Relaxed structures: amorphous SiO2/HfO2 with an oxide layer of 75% Cs and 25% Ac

Each slab has the added oxide between SiO2 below and HfO2 above. Learned potentials melted, quenched and relaxed it. DFT then relaxed only its middle, for up to 12 steps.

A slab (Ac2Cs6Hf24O102Si24), relaxed in r2SCAN:
158
Lattice="10.5 0 0 0 10.5 0 0 0 30" pbc="T T F"
O 7.008 1.477 5.123
O 7.602 4.289 5.156
O 7.91 9.407 5.208
O 3.692 1.853 5.323
O 3.615 4.779 5.424
O 8.846 6.849 5.381
O 2.352 7.379 5.499
O 5.194 10.15 5.527
O 0.074 8.82 5.732
O 2.514 9.981 5.825
Si 6.789 10.482 5.767
Si 7.038 2.917 5.893
Si 9.007 8.393 5.934
Si 7.943 5.652 6.028
Si 3.836 0.393 6.077
Si 3.943 3.288 6.078
Si 2.973 6.073 6.246
Si 1.629 8.667 6.22
O 6.534 6.389 6.341
O 5.534 3.272 6.434
O 1.665 5.462 6.997
O 8.116 2.613 7.059
O 2.869 3.189 7.307
O 4.109 6.675 7.252
O 8.678 5.124 7.392
O 6.96 10.434 7.388
O 8.649 8.45 7.532
O 0.127 3.354 7.611
O 3.984 0.674 7.683
Si 5.672 6.67 7.672
Si 1.584 4.051 7.775
O 1.655 8.47 7.846
Si 9.042 3.619 7.907
Si 7.398 9.168 8.308
O 6.181 8.06 8.368
O 0.031 0.089 8.634
O 5.913 5.393 8.64
Si 1.039 9.432 8.991
Si 3.853 0.279 9.251
O 1.484 4.285 9.382
O 8.841 3.516 9.526
O 2.372 10.287 9.567
O 3.845 4.411 9.843
O 4.913 9.704 9.812
Si 5.404 4.627 9.924
O 7.554 9.543 9.875
O 6.116 3.145 9.95
O 0.609 8.489 10.218
O 4.064 1.565 10.254
Ac 0.675 1.791 10.298
Si 2.46 4.527 10.697
Si 6.211 9.744 10.781
Si 5.435 2.082 10.968
Si 8.967 3.757 11.204
O 6.315 0.781 11.343
O 2.462 6.026 11.303
O 9.952 4.983 11.437
O 5.71 5.348 11.357
O 9.417 2.327 11.74
O 2.175 3.33 11.686
Si 0.681 8.978 11.775
O 0.682 0.066 11.96
O 6.117 8.714 12.003
O 7.72 4.113 12.257
O 5.286 2.926 12.37
O 2.123 8.438 12.364
Si 6.156 4.327 12.54
O 9.966 8.264 12.539
Si 2.644 6.922 12.643
O 4.204 7.108 13.049
Ac 9.905 6.187 13.418
Si 5.31 8.265 13.391
Cs 8.529 0.039 13.485
Cs 2.858 1.122 13.645
O 1.783 6.285 13.844
O 5.959 4.804 14.062
O 6.437 7.405 14.249
O 4.765 9.494 14.203
Si 6.501 5.996 15.073
O 8.107 5.813 15.346
O 9.362 8.582 15.558
Cs 3.025 4.379 15.885
Cs 2.523 8.335 15.929
Cs 8.888 2.95 16.036
O 5.68 5.902 16.431
Hf 9.002 7.176 16.688
O 0.244 6.18 16.783
O 1.121 2.507 16.924
Cs 6.203 9.681 16.895
O 7.478 7.274 18.086
O 7.63 1.385 18.266
O 4.77 1.168 18.394
O 7.224 4.261 18.439
O 4.613 7.557 18.39
O 4.697 4.193 18.532
Hf 5.905 5.973 18.544
O 9.83 7.916 18.515
O 9.849 4.238 18.595
O 10.313 0.696 18.701
Hf 0.732 2.661 18.747
Hf 0.498 5.981 18.764
Hf 6.139 2.583 18.901
O 1.905 4.625 19.004
Hf 0.608 9.398 19.074
O 2.527 9.85 19.219
O 1.738 7.488 19.364
O 2.358 2.285 19.893
Hf 3.738 0.768 19.997
Hf 8.579 0.867 19.984
Hf 3.608 7.931 19.997
O 7.612 9.577 19.98
Hf 3.484 4.117 20.099
Hf 8.479 4.295 20.116
Hf 8.332 7.767 20.054
O 7.187 6.064 20.279
O 7.375 2.549 20.489
O 9.903 2.563 20.549
O 4.392 6.012 20.477
O 9.834 6.061 20.486
O 4.794 2.559 20.598
O 4.675 9.539 20.62
O 10.082 9.452 20.657
O 3.487 0.794 22.227
O 8.737 0.777 22.226
O 3.488 4.288 22.22
O 8.737 4.278 22.221
O 3.487 7.796 22.223
O 8.737 7.78 22.224
O 0.767 0.787 22.422
O 6.017 0.785 22.419
O 0.766 4.285 22.422
O 6.016 4.285 22.416
O 0.764 7.79 22.423
O 6.016 7.788 22.418
Hf 4.901 2.536 22.705
Hf 10.152 2.534 22.707
Hf 4.905 6.037 22.701
Hf 10.154 6.034 22.707
Hf 4.9 9.537 22.709
Hf 10.15 9.537 22.71
Hf 2.237 0.79 23.813
Hf 7.486 0.78 23.81
Hf 2.242 4.287 23.808
Hf 7.489 4.28 23.806
Hf 2.239 7.79 23.81
Hf 7.488 7.781 23.809
O 1.092 2.539 24.238
O 3.535 2.543 24.182
O 6.34 2.533 24.233
O 8.781 2.529 24.179
O 1.097 6.039 24.233
O 3.538 6.04 24.174
O 6.344 6.034 24.23
O 8.786 6.024 24.179
O 1.09 9.542 24.239
O 3.533 9.541 24.183
O 6.339 9.533 24.237
O 8.781 9.525 24.184

A slab (Ac2Cs6Hf24O102Si24), relaxed in r2SCAN:
158
Lattice="10.5 0 0 0 10.5 0 0 0 30" pbc="T T F"
O 0.666 5.363 5.041
O 9.705 2.914 5.123
O 2.442 7.147 5.41
O 10.183 0.298 5.55
O 4.953 0.424 5.481
O 7.594 1.298 5.561
O 0.193 8.203 5.647
O 2.316 9.972 5.647
Si 9.18 1.547 5.899
Si 10.303 4.247 5.856
O 4.221 5.457 5.889
Si 0.956 6.766 5.864
O 5.508 2.968 6.016
O 4.506 8.368 6.109
Si 0.749 9.684 6.113
Si 6.073 1.426 6.163
O 6.653 5.391 6.154
Si 3.874 9.891 6.184
O 9.153 5.271 6.315
Si 3.725 6.947 6.346
Si 5.353 4.503 6.533
O 8.265 9.699 7.108
O 0.578 3.699 7.177
Si 7.882 5.614 7.16
O 9.308 1.839 7.498
O 0.909 6.389 7.463
O 6.154 0.969 7.729
O 0.769 9.697 7.746
O 3.804 10.355 7.748
O 7.91 7.113 7.81
O 3.369 6.848 7.943
Si 8.368 8.604 8.14
O 5.13 4.514 8.155
Si 10.492 2.656 8.273
O 7.689 4.542 8.381
Si 2.011 6.292 8.649
Si 4.909 0.551 8.698
O 1.204 1.643 8.651
Si 1.429 0.08 8.922
O 2.002 4.66 8.995
Si 6.366 4.135 9.162
O 4.125 1.741 9.529
O 6.606 2.557 9.55
O 8.879 8.682 9.641
O 9.919 3.102 9.743
O 5.326 9.934 9.783
O 2.034 9.94 10.153
O 2.15 6.6 10.277
O 9.575 0.612 10.498
Si 2.367 4.954 10.56
O 3.796 4.172 10.767
O 6.516 4.567 10.767
Si 3.964 2.537 10.941
Si 9.591 2.14 11.036
Si 8.924 9.663 10.997
Si 6.712 2.939 11.133
Si 5.859 9.456 11.231
O 7.364 10.049 11.268
O 5.688 7.855 11.551
O 8.147 2.56 11.727
O 2.664 2.087 11.757
O 5.363 2.377 11.835
O 1.429 4.462 11.761
O 9.632 8.966 12.188
O 0.128 2.298 12.255
Si 1.565 3.026 12.607
Cs 8.592 6.31 12.564
O 5.117 9.872 12.641
Cs 1.774 9.783 12.944
Si 5.206 8.223 13.181
O 3.807 7.755 13.761
O 1.956 3.176 14.095
O 6.475 7.863 14.083
Cs 4.786 4.852 14.18
Cs 7.511 0.35 14.376
O 7.33 2.882 15.367
Cs 3.924 1.712 16.011
Cs 10.298 2.167 15.994
Ac 3.132 8.14 16.343
Ac 7.129 7.669 16.496
Si 7.144 3.719 16.694
O 8.13 5.071 16.697
O 4.938 6.563 16.706
O 5.098 9.442 16.758
O 1.857 10.187 16.79
O 8.299 9.745 16.895
O 5.546 3.964 16.955
O 7.634 3.126 18.196
Hf 4.743 5.319 18.238
O 2.836 6.376 18.272
O 10.207 0.887 18.505
O 3.164 3.846 18.546
O 10.332 6.183 18.496
O 10.429 3.657 18.591
O 10.338 8.862 18.617
O 6.742 5.782 18.738
O 6.824 8.542 18.722
O 3.226 8.932 18.669
Hf 5.128 9.896 18.716
Hf 1.403 10.165 18.715
Hf 8.696 4.959 18.789
Hf 8.562 10.124 18.817
O 3.991 1.039 18.926
O 6.663 0.679 18.996
Hf 1.463 5.014 19.038
O 1.637 1.224 20.067
Hf 10.345 2.239 20.079
Hf 7.031 2.35 20.066
Hf 3.313 2.483 20.063
O 4.792 6.336 20.102
Hf 10.254 7.568 20.141
Hf 6.705 7.26 20.216
Hf 3.166 7.577 20.161
O 8.571 6.366 20.315
O 8.643 1.166 20.407
O 5.183 3.301 20.467
O 8.57 3.714 20.526
O 1.506 6.37 20.503
O 1.563 3.686 20.616
O 1.523 8.934 20.582
O 5.027 8.876 20.578
O 8.602 8.895 20.578
O 3.321 2.483 22.246
O 6.82 2.487 22.245
O 3.321 7.734 22.243
O 6.82 7.736 22.236
O 10.327 7.736 22.232
O 10.318 2.485 22.25
O 3.324 5.01 22.436
O 6.824 5.014 22.433
O 10.326 5.011 22.435
O 3.326 10.262 22.442
O 6.822 10.264 22.436
O 10.325 10.265 22.429
Hf 1.575 3.895 22.729
Hf 5.074 3.897 22.725
Hf 8.573 3.899 22.73
Hf 1.573 9.148 22.721
Hf 5.074 9.148 22.727
Hf 8.574 9.151 22.715
Hf 3.325 1.234 23.831
Hf 6.824 1.235 23.829
Hf 10.323 1.23 23.83
Hf 3.325 6.481 23.826
Hf 6.825 6.486 23.821
Hf 10.327 6.487 23.819
O 1.57 0.085 24.25
O 8.576 0.087 24.247
O 1.573 2.527 24.205
O 5.072 2.528 24.2
O 8.567 2.531 24.207
O 5.075 5.335 24.249
O 8.576 5.342 24.249
O 1.568 7.779 24.196
O 5.077 7.777 24.198
O 8.575 7.782 24.186
O 5.076 0.085 24.257
O 1.576 5.337 24.251

A slab (Ac2Cs6Hf24O102Si24), relaxed in r2SCAN:
158
Lattice="10.5 0 0 0 10.5 0 0 0 31" pbc="T T F"
O 9.567 7.525 5.45
O 6.724 8.22 5.428
O 1.742 6.793 5.906
O 4.538 7.1 5.949
Si 8.147 7.855 6.218
Si 0.199 6.823 6.428
Si 5.357 8.448 6.367
O 7.968 3.675 6.598
O 10.166 5.298 6.678
Si 3.17 6.574 6.678
O 4.016 9.436 6.709
O 6.979 1.038 6.891
O 5.403 3.307 6.878
O 3.407 5.007 6.929
O 8.493 9.266 7
O 7.877 6.436 7.062
Si 6.842 2.643 7.226
Si 8.683 5.002 7.284
O 6.141 8.973 7.724
Si 7.304 10.127 7.712
Si 4.506 4.257 7.845
O 0.11 7.643 7.83
O 3.148 7.397 8.082
Si 3.329 9.028 8.157
O 1.824 9.548 8.407
O 6.963 2.756 8.836
O 5.345 5.358 8.758
O 3.683 3.305 8.856
O 8.854 4.557 8.857
Si 0.592 8.653 8.994
O 7.638 0.006 9.238
O 9.391 1.949 9.484
O 4.172 9.455 9.473
O 10.077 9.801 9.477
Si 8.351 3.201 9.563
Si 9.081 0.418 9.9
Si 2.957 3.578 10.319
O 0.911 7.859 10.339
O 1.538 4.362 10.406
Si 5.114 5.63 10.427
O 4.396 7.063 10.528
O 9.766 5.934 10.715
Si 4.615 8.621 10.834
O 4.083 4.524 11.013
O 2.909 2.166 11.084
O 7.858 3.347 11.088
Cs 5.67 1.39 11.225
O 6.196 8.844 11.211
O 8.778 8.121 11.304
Si 0.374 4.969 11.404
O 9.055 0.524 11.482
Si 10.333 7.376 11.516
O 6.266 5.596 11.579
O 10.193 3.664 12.136
O 3.714 9.07 12.086
Si 7.488 8.514 12.166
O 1.325 0.556 12.271
O 0.764 6.177 12.436
Si 8.643 3.472 12.498
Si 2.433 1.736 12.626
O 0.193 8.542 12.703
Si 8.776 0.526 13.046
Si 6.764 5.757 13.176
O 7.265 7.314 13.221
O 7.633 9.87 13.155
O 3.693 0.859 13.307
O 8.053 4.721 13.309
Si 0.815 9.883 13.266
O 8.341 2.082 13.356
O 2.071 2.962 13.512
Si 3.651 9.727 13.623
Cs 3.193 6.004 13.688
O 10.015 0.133 14.024
O 2.091 9.501 14.2
O 5.88 5.537 14.46
O 4.711 9.148 14.606
Cs 8.429 8.361 15.789
Cs 8.591 3.111 16.236
Cs 2.051 2.752 16.325
O 3.164 5.493 16.631
Cs 5.141 0.328 16.795
Ac 5.283 6.246 17.024
Ac 1.415 6.722 17.544
O 6.52 4.208 17.646
O 10.458 8.789 17.661
O 10.496 4.593 17.779
O 6.593 8.372 18.021
O 3.405 8.117 18.187
O 8.587 2.779 19.349
O 8.494 0.088 19.389
O 4.874 2.589 19.433
Hf 10.286 9.444 19.444
O 1.603 0.076 19.465
O 1.572 2.823 19.525
Hf 6.763 3.873 19.534
O 4.921 5.256 19.528
Hf 10.216 4.043 19.61
O 8.382 5.279 19.579
O 1.848 5.362 19.576
Hf 6.981 9.183 19.721
O 5.019 10.158 19.675
Hf 3.128 9.187 19.792
Hf 3.302 3.791 19.974
O 1.181 8.044 20.061
O 8.879 8.138 20.186
O 6.541 7.617 20.926
Hf 8.544 1.39 21.026
Hf 5.044 1.211 21.067
Hf 1.473 1.366 21.095
O 6.755 2.401 21.11
Hf 8.359 6.47 21.108
O 3.484 7.651 21.092
Hf 5.034 6.368 21.175
Hf 1.7 6.497 21.159
O 10.254 2.546 21.267
O 3.288 2.432 21.428
O 10.298 5.515 21.396
O 10.291 10.482 21.492
O 3.302 5.11 21.628
O 6.728 5.132 21.572
O 3.223 10.427 21.582
O 6.828 10.425 21.559
O 1.521 1.087 23.234
O 5.032 1.088 23.232
O 8.526 1.094 23.232
O 1.529 6.336 23.227
O 5.024 6.339 23.229
O 8.525 6.341 23.226
O 1.527 3.807 23.423
O 5.025 3.809 23.419
O 8.526 3.814 23.427
O 1.524 9.059 23.424
O 5.025 9.061 23.428
O 8.524 9.064 23.423
Hf 3.276 4.925 23.71
Hf 6.775 4.928 23.709
Hf 10.277 4.926 23.709
Hf 3.275 10.173 23.714
Hf 6.775 10.179 23.716
Hf 10.274 10.179 23.715
Hf 1.525 2.34 24.817
Hf 5.026 2.342 24.814
Hf 8.525 2.341 24.818
Hf 1.524 7.587 24.812
Hf 5.024 7.588 24.815
Hf 8.524 7.591 24.811
O 3.277 1.045 25.184
O 6.779 1.047 25.192
O 10.273 1.046 25.192
O 3.276 3.487 25.24
O 6.773 3.49 25.238
O 10.276 3.489 25.241
O 3.275 6.293 25.185
O 6.774 6.296 25.184
O 10.277 6.295 25.181
O 3.272 8.735 25.243
O 6.775 8.737 25.241
O 10.273 8.736 25.24

A slab (Ac2Cs6Hf24O102Si24), relaxed in r2SCAN:
158
Lattice="10.5 0 0 0 10.5 0 0 0 30" pbc="T T F"
O 8.241 4.316 5.046
O 5.349 4.508 5.178
O 0.232 5.026 5.165
O 10.277 2.437 5.567
O 2.716 5.594 5.579
O 0.695 7.567 5.636
Si 9.689 3.949 5.751
O 0.072 10.287 5.814
Si 6.854 4.629 5.861
O 8.18 1.117 6.008
Si 1.188 6.043 5.983
O 2.595 9.152 5.995
Si 3.985 4.705 6.104
O 5.634 1.477 6.227
O 3.477 3.138 6.343
Si 0.996 9.025 6.302
Si 9.772 1.103 6.366
O 6.851 6.189 6.37
O 5.046 8.304 6.807
Si 7.044 1.832 6.922
Si 4.295 1.884 7.04
O 6.988 3.467 7.012
Si 3.743 9.258 7.144
Si 5.669 6.847 7.31
O 3.729 0.395 7.357
O 9.613 4.097 7.379
O 4.532 5.652 7.354
O 0.929 5.877 7.594
O 0.747 9.041 7.913
O 9.845 1.242 8.017
O 7.288 1.22 8.419
O 4.702 2.615 8.424
Si 10.188 5.199 8.417
O 3.22 8.6 8.537
O 8.946 6.193 8.701
O 6.398 7.083 8.735
Si 8.744 1.302 9.194
Si 1.743 9.082 9.223
Si 7.606 6.379 9.63
Si 4.169 3.472 9.739
O 0.42 4.52 9.663
O 4.052 5.044 9.749
O 8.912 0.002 10.149
O 8.729 2.616 10.108
O 2.008 10.368 10.056
Cs 5.268 0.023 10.196
O 2.662 2.939 10.159
O 1.251 7.846 10.233
O 7.018 5.039 10.336
Si 1.3 3.646 10.692
O 8 7.436 10.779
O 5.272 3.041 10.879
O 0.37 2.534 11.361
Ac 3.885 6.639 11.393
Si 6.379 4.088 11.547
Si 9.137 2.801 11.725
Si 0.904 8.1 11.831
Si 9.134 10.329 11.751
O 1.666 4.771 11.896
O 5.69 8.105 11.916
Si 7.287 7.98 12.138
O 10.447 9.416 12.091
O 7.493 3.142 12.233
O 9.537 4.352 12.285
O 7.831 9.542 12.32
O 0.033 6.817 12.363
O 9.142 1.273 12.481
Cs 2.336 0.876 12.605
O 5.606 5.031 12.632
O 2.305 8.109 12.604
Si 0.287 5.264 12.706
O 7.677 7.233 13.485
O 0.537 5.084 14.304
Cs 5.616 9.792 14.324
Ac 6.982 5.495 14.929
O 0.778 2.627 15.176
O 1.483 10.485 15.274
O 8.838 3.988 15.368
Si 10.424 4.035 15.44
Cs 9.413 8.724 15.371
Cs 3.016 5.821 15.744
Si 0.855 1.259 16.071
O 3.951 8.562 16.12
O 6.515 7.577 16.369
O 9.961 1.07 16.857
Cs 7.032 1.832 16.9
O 0.456 4.63 16.858
O 5.833 4.629 16.88
Hf 2.546 9.582 16.872
O 1.866 1.194 17.389
O 1.144 8.325 17.404
Hf 5.532 8.106 17.926
O 3.915 9.666 18.42
O 4.029 6.515 18.474
O 9.306 6.429 18.646
O 9.297 2.944 18.674
O 4.255 3.128 18.665
Hf 5.304 4.847 18.711
Hf 0.014 4.663 18.788
O 6.93 9.282 18.814
Hf 0.224 1.356 18.854
O 9.853 9.913 18.972
Hf 0.195 7.991 19.122
O 6.413 6.707 19.201
O 1.284 3.241 19.396
O 1.265 6.112 19.45
O 7.113 1.244 19.907
O 6.924 4.387 19.908
O 1.862 0.872 19.969
Hf 8.167 10.047 20.128
Hf 3.1 2.746 20.157
Hf 8.04 6.274 20.21
Hf 3.036 6.648 20.242
O 1.775 8.444 20.238
Hf 8.13 2.832 20.317
Hf 3.25 9.969 20.28
O 9.564 1.258 20.725
O 9.405 4.706 20.703
O 3.918 4.768 20.664
O 9.124 8.087 20.679
O 4.263 1.17 20.794
O 4.289 8.188 20.775
O 2.982 2.944 22.381
O 8.231 2.938 22.381
O 2.98 6.439 22.381
O 8.23 6.442 22.381
O 2.979 9.938 22.38
O 8.23 9.94 22.382
O 0.261 2.939 22.577
O 5.509 2.939 22.579
O 0.259 6.435 22.578
O 5.509 6.441 22.576
O 0.257 9.938 22.578
O 5.51 9.94 22.578
Hf 4.398 1.189 22.862
Hf 9.646 1.189 22.863
Hf 4.395 4.69 22.864
Hf 9.646 4.687 22.864
Hf 4.395 8.191 22.863
Hf 9.645 8.187 22.863
Hf 1.733 2.939 23.967
Hf 6.983 2.939 23.968
Hf 1.733 6.436 23.967
Hf 6.981 6.44 23.966
Hf 1.732 9.937 23.965
Hf 6.984 9.939 23.968
O 3.03 1.191 24.332
O 8.28 1.192 24.339
O 3.029 4.692 24.339
O 8.277 4.69 24.336
O 3.03 8.189 24.338
O 8.281 8.19 24.339
O 0.588 1.189 24.39
O 5.838 1.189 24.393
O 0.586 4.687 24.394
O 5.836 4.691 24.391
O 0.589 8.187 24.388
O 5.838 8.192 24.39

A slab (Ac2Cs6Hf24O102Si24), relaxed in r2SCAN:
158
Lattice="10.5 0 0 0 10.5 0 0 0 30" pbc="T T F"
O 3.003 5.303 5.06
O 2.218 7.992 5.093
O 0.328 6.162 5.293
O 0.389 10.054 5.33
O 3.007 0.001 5.622
O 3.948 2.685 5.613
Si 1.937 6.441 5.598
O 8.006 0.011 5.751
O 5.602 4.932 5.84
O 9.13 8.247 5.819
Si 4.059 4.326 5.905
Si 1.809 9.397 5.855
O 8.254 5.712 6.057
Si 9.46 9.825 6.114
Si 9.542 6.713 6.171
Si 3.913 1.186 6.332
O 5.473 0.71 6.488
Si 6.841 5.403 6.837
Si 6.946 0.243 6.994
O 2.064 6.485 7.223
O 3.537 4.511 7.386
O 1.465 8.93 7.418
O 9.767 10.467 7.604
O 6.519 6.773 7.66
O 10.076 6.903 7.697
O 3.166 1.264 7.777
O 7.665 1.368 7.945
O 7.048 4.171 7.892
O 6.835 9.361 7.864
Si 1.074 7.456 8.058
Si 9.141 1.09 8.62
Si 6.793 7.977 8.719
O 10.055 2.446 8.855
Si 3.451 4.421 8.98
O 3.656 9.692 9.219
Si 3.001 0.681 9.267
O 2.157 3.461 9.254
Si 6.507 3.657 9.382
O 4.941 4.06 9.499
O 1.408 7.567 9.619
O 8.075 7.751 9.646
O 5.549 7.957 9.75
Si 0.623 3.271 9.799
O 3.277 5.821 9.77
O 1.524 0.575 9.91
O 6.421 2.114 9.966
O 0.14 4.833 9.967
O 8.801 0.432 10.05
O 3.897 1.616 10.241
O 7.514 4.42 10.42
Si 4.522 9.008 10.383
Si 2.486 6.907 10.628
Si 5.32 1.368 10.94
O 5.393 10.206 11.092
O 0.674 2.547 11.249
Si 8.381 7.668 11.235
Si 0.079 5.726 11.324
O 9.915 7.192 11.282
O 3.497 8.033 11.264
Si 1.211 0.976 11.518
Si 8.827 0.152 11.638
O 1.624 6.096 11.784
Si 7.959 4.854 11.922
O 8.217 9.137 11.893
O 7.527 6.467 11.996
O 10.38 0.153 12.055
O 9.569 4.848 12.257
O 5.508 2.011 12.403
O 2.367 0.775 12.527
O 7.985 1.234 12.504
O 7.287 3.849 12.981
Si 6.896 2.243 13.275
Cs 4.829 5.706 13.632
Cs 1.75 3.347 14.099
Cs 6.094 9.392 14.18
Cs 1.758 9.131 14.504
O 6.713 1.964 14.801
O 8.175 8.332 15.718
O 4.274 7.578 15.777
O 3.948 0.074 15.964
O 4.853 4.415 16.199
O 2.097 5.203 16.319
O 0.352 2.965 16.407
Cs 9.119 0.786 16.487
Ac 4.932 2.092 16.931
Cs 8.074 4.447 16.89
Hf 3.813 5.953 16.982
Hf 4.31 9.126 17.238
Hf 7.783 8.059 17.523
Hf 1.423 3.827 17.695
O 6.207 9.63 17.668
O 6.281 6.764 18.008
O 2.774 2.325 18.164
O 9.224 6.819 18.204
O 3.277 7.637 18.169
O 3.093 4.995 18.646
O 3.589 10.309 18.795
O 6.473 1.607 18.914
O 8.483 9.466 18.878
O 10.431 4.443 19.087
O 10.091 1.37 19.296
O 6.388 4.478 19.433
Hf 6.521 10.147 19.734
Hf 10.066 6.429 19.924
Hf 6.386 6.398 20.022
O 0.343 8.316 19.951
Hf 3.087 1.404 20.057
O 5.732 8.381 20.096
Hf 9.925 10.092 20.209
Ac 2.911 8.377 20.378
Hf 6.441 2.844 20.481
Hf 10.154 2.906 20.481
O 1.719 3.031 20.53
O 4.359 3.022 20.477
Hf 3.066 4.574 20.509
O 8.291 6.184 20.805
O 1.468 0.235 20.852
O 4.887 0.498 20.9
O 8.322 3.297 20.903
O 1.427 5.863 20.883
O 4.616 5.896 20.916
O 8.15 0.221 20.974
O 3.054 1.902 22.549
O 6.551 1.903 22.545
O 10.053 1.905 22.546
O 3.055 7.15 22.532
O 6.558 7.154 22.531
O 10.061 7.151 22.53
O 3.058 4.621 22.732
O 6.556 4.624 22.724
O 10.056 4.623 22.73
O 3.056 9.875 22.736
O 6.555 9.877 22.74
O 10.058 9.877 22.734
Hf 1.306 0.491 23.028
Hf 4.805 0.492 23.032
Hf 8.307 0.492 23.029
Hf 1.308 5.738 23.012
Hf 4.807 5.74 23.011
Hf 8.307 5.741 23.01
Hf 3.057 3.156 24.13
Hf 6.556 3.159 24.125
Hf 10.055 3.157 24.128
Hf 3.056 8.399 24.12
Hf 6.557 8.401 24.122
Hf 10.058 8.4 24.118
O 1.302 1.858 24.503
O 4.808 1.861 24.506
O 8.304 1.863 24.501
O 1.306 4.301 24.546
O 4.808 4.305 24.546
O 8.303 4.306 24.544
O 1.306 7.102 24.488
O 4.81 7.107 24.483
O 8.309 7.108 24.483
O 1.306 9.544 24.55
O 4.803 9.548 24.555
O 8.309 9.549 24.55

A slab (Ac2Cs6Hf24O102Si24), relaxed in r2SCAN:
158
Lattice="10.5 0 0 0 10.5 0 0 0 30" pbc="T T F"
O 0.218 3.483 5.147
O 7.656 1.917 5.221
O 2.867 2.865 5.185
O 5.545 3.432 5.152
O 0.972 0.906 5.284
O 0.403 8.743 5.34
O 8.999 10.304 5.34
O 10.279 6.094 5.458
O 8.203 4.44 5.556
Si 1.363 2.436 5.674
Si 7.058 3.302 5.769
Si 9.795 4.607 5.907
O 2.228 7.192 5.87
Si 0.024 10.211 5.862
Si 4.264 2.882 6.031
Si 7.805 0.562 6.085
Si 0.621 7.326 6.081
O 6.435 10.212 6.081
O 4.045 9.175 6.33
O 4.459 1.349 6.56
Si 3.308 7.849 6.879
Si 5.028 10.358 6.864
O 4.31 6.599 7.169
O 1.403 2.57 7.295
O 6.815 3.069 7.339
O 4.238 3.925 7.289
O 10.083 4.404 7.519
O 0.079 10.281 7.499
O 8.265 0.832 7.63
O 2.075 5.135 7.7
O 0.199 7.421 7.665
Si 3.682 5.298 7.922
Si 1.043 3.939 8.095
Cs 7.461 7.06 8.214
O 2.537 8.238 8.268
O 5.268 10.115 8.443
Si 9.358 0.05 8.552
Si 7.044 3.078 8.936
Si 1.113 7.796 8.976
O 6.403 4.497 9.323
O 6.213 1.832 9.411
O 8.482 9.494 9.42
O 4.063 5.466 9.5
O 10.06 1.075 9.569
O 1.041 3.636 9.645
O 8.468 3.065 9.696
Si 5.44 0.504 9.831
O 0.871 6.452 9.866
O 0.703 8.983 9.969
Si 5.321 4.943 10.438
O 4.098 1.135 10.514
Si 9.165 1.903 10.623
O 6.259 10.031 10.791
O 8.928 6.134 11.093
Si 7.959 9.737 11.06
Si 0.999 3.49 11.247
O 6.114 6.097 11.238
O 8.07 0.981 11.329
O 4.802 3.681 11.295
Si 0.049 6.265 11.286
Si 0.449 9.095 11.629
Si 3.961 2.313 11.685
O 10.212 2.58 11.665
O 2.356 2.787 11.727
O 7.483 8.236 11.658
O 9.464 9.647 11.831
O 0.717 4.927 11.928
Si 7.564 6.65 11.994
O 0.462 7.531 12.188
O 1.592 9.916 12.328
Cs 4.408 8.746 12.815
O 4.26 1.731 13.108
O 7.588 6.152 13.47
Ac 1.987 1.056 14.066
Cs 8.385 3.362 14.121
O 0.523 2.532 15.122
O 3.551 10.064 15.407
O 1.046 10.187 16.05
Cs 6.426 10.361 16.294
Cs 0.017 7.354 16.385
Cs 5.972 6.333 16.548
Si 2.55 9.96 16.665
Ac 0.209 1.78 17.277
O 7.945 8.139 17.387
O 8.392 1.462 17.5
O 2.688 8.6 17.542
O 2.674 0.814 17.628
O 1.807 3.113 19.178
O 9.542 10.015 19.24
O 6.923 10.082 19.203
O 4.322 3.088 19.313
O 7.074 3.122 19.345
O 9.621 3.15 19.303
O 7.016 6.325 19.262
O 1.811 6.383 19.267
O 4.318 6.411 19.252
O 9.536 6.46 19.311
Hf 8.132 8.251 19.255
Hf 8.117 1.257 19.445
Hf 3.149 1.409 19.515
Hf 3.099 8.081 19.46
O 4.074 9.998 19.464
Hf 2.959 4.752 19.762
Hf 8.214 4.766 19.813
O 1.44 1.062 20.547
O 1.469 8.486 20.573
Hf 0.394 2.994 20.813
Hf 5.666 6.506 20.843
Hf 0.362 6.565 20.781
Hf 5.609 9.996 20.819
Hf 5.678 3.02 20.872
O 6.719 8.254 20.894
Hf 0.134 9.988 20.889
O 6.696 1.258 21.039
O 1.513 4.736 21.148
O 4.197 1.341 21.301
O 9.475 1.304 21.26
O 4.242 4.771 21.321
O 6.796 4.771 21.26
O 9.534 4.77 21.337
O 4.211 8.149 21.272
O 9.519 8.232 21.303
O 0.143 3.013 22.97
O 5.392 3.012 22.968
O 0.145 6.513 22.971
O 5.395 6.514 22.97
O 0.144 10.012 22.969
O 5.394 10.012 22.971
O 2.865 3.01 23.164
O 8.116 3.01 23.164
O 2.865 6.509 23.165
O 8.116 6.509 23.166
O 2.866 10.008 23.166
O 8.116 10.009 23.165
Hf 3.979 1.26 23.453
Hf 9.229 1.26 23.452
Hf 3.979 4.759 23.453
Hf 9.231 4.759 23.453
Hf 3.981 8.259 23.455
Hf 9.23 8.26 23.454
Hf 1.394 3.008 24.553
Hf 6.643 3.008 24.554
Hf 1.394 6.508 24.556
Hf 6.644 6.508 24.555
Hf 1.394 10.006 24.555
Hf 6.644 10.007 24.554
O 0.098 1.262 24.927
O 5.347 1.263 24.926
O 0.097 4.762 24.928
O 5.348 4.762 24.925
O 0.097 8.263 24.93
O 5.347 8.262 24.929
O 2.539 1.258 24.976
O 7.789 1.258 24.976
O 2.54 4.758 24.979
O 7.79 4.758 24.978
O 2.538 8.256 24.978
O 7.788 8.257 24.977
